Relaxed structures: FrPbF3

In FrPbF3, one Pb atom in 7 was replaced by Al, Ge or In. All runs used one cell of 35 atoms, in which the atoms and the lattice relaxed.

FrPbF3 (Pm-3m), relaxed in r2SCAN:
{"group": "Pm-3m", "cell": {"a": 4.854}, "sites": [["F", "3c", 0, 0.5, 0.5], ["Fr", "1a", 0, 0, 0], ["Pb", "1b", 0.5, 0.5, 0.5]]}

FrPbF3 (Pm-3m), relaxed in PBEsol:
{"group": "Pm-3m", "cell": {"a": 4.832}, "sites": [["F", "3c", 0, 0.5, 0.5], ["Fr", "1a", 0, 0, 0], ["Pb", "1b", 0.5, 0.5, 0.5]]}

FrPbF3 (Pm-3m), relaxed in r2SCAN+rVV10:
{"group": "Pm-3m", "cell": {"a": 4.821}, "sites": [["F", "3c", 0, 0.5, 0.5], ["Fr", "1a", 0, 0, 0], ["Pb", "1b", 0.5, 0.5, 0.5]]}

Al substituting for Pb in FrPbF3 (Pm-3m), 1 in 7, relaxed in r2SCAN:
{"group": "R-3", "cell": {"a": 17.807, "c": 8.225}, "sites": [["Al", "3b", 0, 0, 0.5], ["F", "9e", 0, 0.5, 0], ["F", "18f", 0.0085, 0.612, 0.3191], ["F", "18f", 0.0214, 0.0925, 0.3714], ["F", "18f", 0.0756, 0.8597, 0.0116], ["Fr", "3a", 0, 0, 0], ["Fr", "18f", 0.0468, 0.2356, 0.6664], ["Pb", "18f", 0.0416, 0.2302, 0.1815]]}

Al substituting for Pb in FrPbF3 (Pm-3m), 1 in 7, relaxed in PBEsol:
{"group": "R-3", "cell": {"a": 17.706, "c": 8.196}, "sites": [["Al", "3b", 0, 0, 0.5], ["F", "9e", 0, 0.5, 0], ["F", "18f", 0.011, 0.6125, 0.3183], ["F", "18f", 0.0195, 0.093, 0.3705], ["F", "18f", 0.075, 0.8599, 0.009], ["Fr", "3a", 0, 0, 0], ["Fr", "18f", 0.0474, 0.2363, 0.6668], ["Pb", "18f", 0.0418, 0.2304, 0.1814]]}

Ge substituting for Pb in FrPbF3 (Pm-3m), 1 in 7, relaxed in r2SCAN:
{"group": "R-3", "cell": {"a": 17.975, "c": 8.321}, "sites": [["F", "9e", 0, 0.5, 0], ["F", "18f", 0.0188, 0.6156, 0.3266], ["F", "18f", 0.0224, 0.1111, 0.3444], ["F", "18f", 0.0736, 0.8588, 0.0038], ["Fr", "3a", 0, 0, 0], ["Fr", "18f", 0.0471, 0.2362, 0.6661], ["Ge", "3b", 0, 0, 0.5], ["Pb", "18f", 0.0446, 0.2342, 0.1742]]}

Ge substituting for Pb in FrPbF3 (Pm-3m), 1 in 7, relaxed in PBEsol:
{"group": "R-3", "cell": {"a": 17.881, "c": 8.278}, "sites": [["F", "9e", 0, 0.5, 0], ["F", "18f", 0.0194, 0.6159, 0.3269], ["F", "18f", 0.0222, 0.111, 0.3444], ["F", "18f", 0.0733, 0.8587, 0.0029], ["Fr", "3a", 0, 0, 0], ["Fr", "18f", 0.0472, 0.2365, 0.6662], ["Ge", "3b", 0, 0, 0.5], ["Pb", "18f", 0.0446, 0.234, 0.1743]]}

In substituting for Pb in FrPbF3 (Pm-3m), 1 in 7, spin-polarized, relaxed in r2SCAN:
{"group": "R-3", "cell": {"a": 18.032, "c": 8.348}, "sites": [["F", "9e", 0, 0.5, 0], ["F", "18f", 0.0201, 0.6164, 0.3282], ["F", "18f", 0.0226, 0.1127, 0.3423], ["F", "18f", 0.0732, 0.8583, 0.0026], ["Fr", "3a", 0, 0, 0], ["Fr", "18f", 0.0474, 0.2373, 0.6666], ["In", "3b", 0, 0, 0.5], ["Pb", "18f", 0.0454, 0.2352, 0.1723]]}

In substituting for Pb in FrPbF3 (Pm-3m), 1 in 7, spin-polarized, relaxed in PBEsol:
{"group": "R-3", "cell": {"a": 17.947, "c": 8.309}, "sites": [["F", "9e", 0, 0.5, 0], ["F", "18f", 0.0207, 0.6168, 0.3288], ["F", "18f", 0.0225, 0.1131, 0.3418], ["F", "18f", 0.0729, 0.8581, 0.0019], ["Fr", "3a", 0, 0, 0], ["Fr", "18f", 0.0474, 0.2374, 0.6667], ["In", "3b", 0, 0, 0.5], ["Pb", "18f", 0.0456, 0.2353, 0.172]]}

In substituting for Pb in FrPbF3 (Pm-3m), 1 in 7, spin-polarized, relaxed in r2SCAN+rVV10:
{"group": "R-3", "cell": {"a": 17.905, "c": 8.289}, "sites": [["F", "9e", 0, 0.5, 0], ["F", "18f", 0.0199, 0.6164, 0.3281], ["F", "18f", 0.0227, 0.1125, 0.3425], ["F", "18f", 0.0732, 0.8583, 0.003], ["Fr", "3a", 0, 0, 0], ["Fr", "18f", 0.0473, 0.2372, 0.6667], ["In", "3b", 0, 0, 0.5], ["Pb", "18f", 0.0451, 0.2349, 0.1731]]}
